Relaxed structures from a DFT study of AlCl2I adsorbed on Al/Ir-terminated IrAl(110)

They can include metastable forms and reference structures, such as a clean host or a free molecule. Learned potentials proposed many of the starting structures, and made any amorphous part.

A slab (Al33Cl2IIr32), relaxed in rev-vdW-DF2 with the first 32 atoms held:
68
Lattice="10.4141 0 0 -3.4714 9.8185 0 0 0 22.5" pbc="T T F"
Ir 0.868 1.227 6
Al 3.471 1.227 6
Ir 6.075 1.227 6
Al 8.678 1.227 6
Al 0 3.682 6
Ir 2.603 3.682 6
Al 5.207 3.682 6
Ir 7.81 3.682 6
Ir -0.868 6.136 6
Al 1.736 6.136 6
Ir 4.339 6.136 6
Al 6.943 6.136 6
Al -1.736 8.591 6
Ir 0.868 8.591 6
Al 3.471 8.591 6
Ir 6.075 8.591 6
Al 0 0 8.126
Ir 2.603 0 8.126
Al 5.207 0 8.126
Ir 7.81 0 8.126
Ir -0.868 2.455 8.126
Al 1.736 2.455 8.126
Ir 4.339 2.455 8.126
Al 6.943 2.455 8.126
Al -1.736 4.909 8.126
Ir 0.868 4.909 8.126
Al 3.471 4.909 8.126
Ir 6.075 4.909 8.126
Ir -2.603 7.364 8.126
Al 0 7.364 8.126
Ir 2.603 7.364 8.126
Al 5.207 7.364 8.126
Ir 0.866 1.227 10.2
Ir 6.079 1.226 10.19
Ir 2.57 3.698 10.204
Ir 7.802 3.68 10.196
Ir -0.87 6.13 10.207
Ir 4.314 6.159 10.224
Ir 0.894 8.586 10.211
Ir 6.104 8.569 10.216
Al 8.68 1.223 10.264
Al 3.477 1.25 10.259
Al -0.017 3.661 10.272
Al 5.193 3.679 10.267
Al 1.742 6.145 10.287
Al 6.938 6.128 10.291
Al -1.729 8.6 10.276
Al 3.486 8.603 10.303
Ir 7.832 0.041 12.283
Ir 2.633 0.055 12.255
Ir 9.523 2.436 12.282
Ir 4.337 2.46 12.282
Ir 0.855 4.928 12.338
Ir 6.047 4.881 12.276
Ir 7.783 7.415 12.342
Al 8.662 4.882 12.438
Al -0.025 7.389 12.353
Ir 2.607 7.362 12.378
Al 0.007 0.037 12.513
Al 5.239 0.057 12.491
Al 3.456 4.854 12.497
Al 5.21 7.38 12.48
Al 1.732 2.491 12.554
Al 6.922 2.452 12.576
Al 0.801 5.562 14.654
I -1.694 7.198 14.937
Cl 2.299 7.267 14.929
Cl 0.692 4.525 16.494

A slab (Al33Cl2IIr32), relaxed in rev-vdW-DF2 with the first 32 atoms held:
68
Lattice="10.4141 0 0 -3.4714 9.8185 0 0 0 22.5" pbc="T T F"
Ir 0.868 1.227 6
Al 3.471 1.227 6
Ir 6.075 1.227 6
Al 8.678 1.227 6
Al 0 3.682 6
Ir 2.603 3.682 6
Al 5.207 3.682 6
Ir 7.81 3.682 6
Ir -0.868 6.136 6
Al 1.736 6.136 6
Ir 4.339 6.136 6
Al 6.943 6.136 6
Al -1.736 8.591 6
Ir 0.868 8.591 6
Al 3.471 8.591 6
Ir 6.075 8.591 6
Al 0 0 8.126
Ir 2.603 0 8.126
Al 5.207 0 8.126
Ir 7.81 0 8.126
Ir -0.868 2.455 8.126
Al 1.736 2.455 8.126
Ir 4.339 2.455 8.126
Al 6.943 2.455 8.126
Al -1.736 4.909 8.126
Ir 0.868 4.909 8.126
Al 3.471 4.909 8.126
Ir 6.075 4.909 8.126
Ir -2.603 7.364 8.126
Al 0 7.364 8.126
Ir 2.603 7.364 8.126
Al 5.207 7.364 8.126
Ir 0.898 1.208 10.216
Ir 6.074 1.236 10.196
Ir 2.574 3.698 10.224
Ir 7.813 3.679 10.19
Ir -0.854 6.114 10.211
Ir 4.312 6.163 10.204
Ir 0.873 8.596 10.207
Ir 6.075 8.594 10.2
Al 3.478 1.235 10.292
Al 8.683 1.228 10.264
Al -0.007 3.664 10.303
Al 5.205 3.697 10.267
Al 1.73 6.128 10.287
Al 6.922 6.124 10.26
Al -1.741 8.582 10.276
Al 3.485 8.614 10.272
Ir 2.545 0.008 12.342
Ir 7.82 0.029 12.283
Ir 9.514 2.421 12.283
Ir 4.356 2.491 12.277
Ir 6.068 4.909 12.282
Ir 7.768 7.319 12.255
Ir 2.582 7.37 12.338
Al 5.226 0.025 12.439
Ir 0.868 4.908 12.377
Al -0.032 7.379 12.354
Al 1.722 2.447 12.48
Al 3.517 4.942 12.495
Al 8.634 4.86 12.492
Al 6.909 9.8 12.513
Al 6.938 2.476 12.577
Al 5.171 7.356 12.553
Al 1.972 7.201 14.652
Cl 0.872 5.218 14.93
I -0.42 8.999 14.934
Cl 2.917 7.665 16.487

A slab (Al33Cl2IIr32), relaxed in rev-vdW-DF2 with the first 32 atoms held:
68
Lattice="10.4141 0 0 -3.4714 9.8185 0 0 0 22.5" pbc="T T F"
Ir 0.868 1.227 6
Al 3.471 1.227 6
Ir 6.075 1.227 6
Al 8.678 1.227 6
Al 0 3.682 6
Ir 2.603 3.682 6
Al 5.207 3.682 6
Ir 7.81 3.682 6
Ir -0.868 6.136 6
Al 1.736 6.136 6
Ir 4.339 6.136 6
Al 6.943 6.136 6
Al -1.736 8.591 6
Ir 0.868 8.591 6
Al 3.471 8.591 6
Ir 6.075 8.591 6
Al 0 0 8.126
Ir 2.603 0 8.126
Al 5.207 0 8.126
Ir 7.81 0 8.126
Ir -0.868 2.455 8.126
Al 1.736 2.455 8.126
Ir 4.339 2.455 8.126
Al 6.943 2.455 8.126
Al -1.736 4.909 8.126
Ir 0.868 4.909 8.126
Al 3.471 4.909 8.126
Ir 6.075 4.909 8.126
Ir -2.603 7.364 8.126
Al 0 7.364 8.126
Ir 2.603 7.364 8.126
Al 5.207 7.364 8.126
Ir 0.846 1.243 10.219
Ir 6.095 1.208 10.198
Ir 2.603 3.685 10.197
Ir 7.832 3.667 10.218
Ir -0.86 6.135 10.189
Ir 4.336 6.134 10.198
Ir 0.87 8.588 10.196
Ir 6.058 8.603 10.212
Al 3.476 1.23 10.259
Al 8.692 1.226 10.307
Al 0.011 3.688 10.287
Al 5.209 3.676 10.269
Al 1.74 6.141 10.263
Al 6.937 6.136 10.254
Al -1.745 8.601 10.274
Al 3.461 8.573 10.272
Ir 2.627 0.014 12.264
Ir 4.34 2.442 12.269
Ir 0.9 4.941 12.272
Ir 6.094 4.902 12.265
Ir 2.596 7.348 12.282
Ir 7.811 7.338 12.253
Ir -0.794 2.433 12.358
Ir 4.346 9.817 12.352
Al 5.231 0.004 12.547
Al 6.907 2.436 12.459
Al 1.773 2.458 12.505
Al -1.724 4.919 12.453
Al 3.5 4.899 12.533
Al -0.001 7.382 12.512
Al 5.204 7.359 12.49
Al -3.423 9.76 12.714
Al 8.201 0.26 14.728
I 9.042 2.923 15.034
Cl 6.825 9.353 15.193
Cl 3.442 9.717 16.371

A slab (Al33Cl2IIr32), relaxed in rev-vdW-DF2 with the first 32 atoms held:
68
Lattice="10.4141 0 0 -3.4714 9.8185 0 0 0 22.5" pbc="T T F"
Ir 0.868 1.227 6
Al 3.471 1.227 6
Ir 6.075 1.227 6
Al 8.678 1.227 6
Al 0 3.682 6
Ir 2.603 3.682 6
Al 5.207 3.682 6
Ir 7.81 3.682 6
Ir -0.868 6.136 6
Al 1.736 6.136 6
Ir 4.339 6.136 6
Al 6.943 6.136 6
Al -1.736 8.591 6
Ir 0.868 8.591 6
Al 3.471 8.591 6
Ir 6.075 8.591 6
Al 0 0 8.126
Ir 2.603 0 8.126
Al 5.207 0 8.126
Ir 7.81 0 8.126
Ir -0.868 2.455 8.126
Al 1.736 2.455 8.126
Ir 4.339 2.455 8.126
Al 6.943 2.455 8.126
Al -1.736 4.909 8.126
Ir 0.868 4.909 8.126
Al 3.471 4.909 8.126
Ir 6.075 4.909 8.126
Ir -2.603 7.364 8.126
Al 0 7.364 8.126
Ir 2.603 7.364 8.126
Al 5.207 7.364 8.126
Ir 0.881 1.201 10.204
Ir 6.043 1.257 10.209
Ir 2.606 3.686 10.207
Ir 7.808 3.685 10.2
Ir -0.837 6.114 10.224
Ir 4.341 6.149 10.19
Ir 0.836 8.611 10.223
Ir 6.077 8.588 10.191
Al 3.467 1.222 10.293
Al 8.658 1.219 10.253
Al -0.007 3.673 10.283
Al 5.221 3.706 10.274
Al 1.74 6.145 10.288
Al 6.949 6.135 10.264
Al -1.742 8.571 10.299
Al 3.467 8.611 10.265
Ir 7.806 0.013 12.279
Al 1.687 2.443 12.342
Ir 9.508 2.402 12.256
Ir 4.32 2.49 12.345
Ir 0.823 4.931 12.34
Ir 6.094 4.942 12.285
Ir 7.78 7.329 12.282
Ir 2.621 7.405 12.27
Al 3.508 4.965 12.403
Ir -0.855 9.799 12.382
Al 5.245 0.043 12.514
Al 8.657 4.877 12.533
Al -0.005 7.359 12.489
Al 6.906 9.778 12.494
Al 6.909 2.454 12.561
Al 5.203 7.393 12.569
Al 3.644 2.746 14.652
Cl 1.672 4.181 14.684
I 2.435 0.321 15.133
Cl 4.609 3.301 16.449

A slab (Al33Cl2IIr32), relaxed in rev-vdW-DF2 with the first 32 atoms held:
68
Lattice="10.4141 0 0 -3.4714 9.8185 0 0 0 22.5" pbc="T T F"
Ir 0.868 1.227 6
Al 3.471 1.227 6
Ir 6.075 1.227 6
Al 8.678 1.227 6
Al 0 3.682 6
Ir 2.603 3.682 6
Al 5.207 3.682 6
Ir 7.81 3.682 6
Ir -0.868 6.136 6
Al 1.736 6.136 6
Ir 4.339 6.136 6
Al 6.943 6.136 6
Al -1.736 8.591 6
Ir 0.868 8.591 6
Al 3.471 8.591 6
Ir 6.075 8.591 6
Al 0 0 8.126
Ir 2.603 0 8.126
Al 5.207 0 8.126
Ir 7.81 0 8.126
Ir -0.868 2.455 8.126
Al 1.736 2.455 8.126
Ir 4.339 2.455 8.126
Al 6.943 2.455 8.126
Al -1.736 4.909 8.126
Ir 0.868 4.909 8.126
Al 3.471 4.909 8.126
Ir 6.075 4.909 8.126
Ir -2.603 7.364 8.126
Al 0 7.364 8.126
Ir 2.603 7.364 8.126
Al 5.207 7.364 8.126
Ir 0.841 1.242 10.219
Ir 6.082 1.224 10.196
Ir 2.592 3.694 10.193
Ir 7.831 3.663 10.219
Ir -0.848 6.127 10.195
Ir 4.341 6.136 10.198
Ir 0.867 8.592 10.197
Ir 6.072 8.594 10.197
Al 3.469 1.228 10.271
Al 8.673 1.218 10.304
Al -0.004 3.673 10.286
Al 5.204 3.68 10.264
Al 6.947 6.135 10.268
Al 1.749 6.167 10.267
Al -1.728 8.583 10.271
Al 3.469 8.589 10.266
Ir 4.351 2.452 12.269
Ir 0.899 4.938 12.303
Ir 6.078 4.891 12.267
Ir -2.591 7.36 12.267
Ir 2.606 7.385 12.281
Ir -0.859 9.796 12.272
Ir 4.319 9.779 12.286
Ir -0.827 2.448 12.382
Al -1.729 4.947 12.442
Al 6.935 2.433 12.472
Al 1.791 2.461 12.479
Al 3.479 4.897 12.533
Al 5.214 7.335 12.527
Al 1.715 9.807 12.537
Al 6.943 9.792 12.487
Al -0.016 7.351 12.81
Al 0.849 5.036 14.717
I -0.952 2.937 15.115
Cl -0.11 6.97 15.335
Cl 2.447 4.609 16.06
